Relaxed point defects in Nd3IrSi2 (Pnma)

Each is one defect in a periodic cell, named by the atoms that it adds and removes. Nearby atoms may have rearranged, and its site needn't be the most stable one. Unless it was free, the lattice is the bulk crystal's, which may come from another functional.

One Nd vacancy (Ir12Nd35Si24), relaxed in r2SCAN:
71
Lattice="0 0 11.6216 11.9065 0 0 0 12.8771 0" pbc="T T T"
Si 9.51 1.073 0.081
Si 9.539 5.355 0.079
Si 9.539 9.668 0.079
Nd 4.455 1.073 0.598
Nd 4.569 5.403 0.663
Nd 4.569 9.621 0.663
Nd 0.72 1.073 1.428
Nd 0.721 5.363 1.402
Nd 0.721 9.66 1.402
Ir 7.46 1.073 1.592
Ir 7.503 5.369 1.605
Ir 7.503 9.655 1.605
Si 6.279 3.223 2.152
Si 6.299 7.512 2.179
Si 6.279 11.8 2.152
Nd 9.381 3.217 2.282
Nd 9.399 7.512 2.3
Nd 9.381 11.806 2.282
Nd 3.419 3.261 3.452
Nd 3.419 11.762 3.452
Si 0.334 7.512 3.637
Nd 3.419 7.512 3.558
Si 0.321 3.223 3.675
Si 0.321 11.8 3.675
Ir 1.525 1.073 4.174
Ir 1.51 5.364 4.219
Ir 1.51 9.659 4.219
Nd 6.648 1.073 4.378
Nd 6.67 5.358 4.403
Nd 6.67 9.665 4.403
Nd 10.46 1.073 5.095
Nd 10.492 5.343 5.161
Nd 10.492 9.681 5.161
Si 3.646 1.073 5.514
Si 3.52 5.336 5.743
Si 3.52 9.687 5.743
Si 8.301 3.221 5.923
Si 8.324 7.512 5.919
Si 8.301 11.803 5.923
Nd 1.411 3.112 6.521
Nd 1.37 7.512 6.489
Nd 1.411 11.911 6.521
Nd 5.181 3.199 7.212
Nd 5.209 7.512 7.206
Nd 5.181 11.824 7.212
Ir 10.363 7.512 7.427
Ir 10.33 3.223 7.451
Ir 10.33 11.8 7.451
Si 11.411 1.073 7.885
Si 11.556 5.338 7.972
Si 11.556 9.685 7.972
Nd 8.37 1.073 8.108
Nd 8.458 5.366 8.136
Nd 8.458 9.657 8.136
Nd 2.52 5.349 9.308
Nd 2.52 9.674 9.308
Si 5.426 1.073 9.429
Si 5.61 5.356 9.463
Si 5.61 9.667 9.463
Ir 4.411 3.251 10.017
Ir 4.44 7.512 9.978
Ir 4.411 11.773 10.017
Nd 11.218 3.185 10.207
Nd 11.201 7.512 10.195
Nd 11.218 11.838 10.207
Nd 7.331 3.223 10.96
Nd 7.375 7.512 10.958
Nd 7.331 11.8 10.96
Si 2.398 3.233 11.497
Si 2.374 7.512 11.477
Si 2.398 11.791 11.497
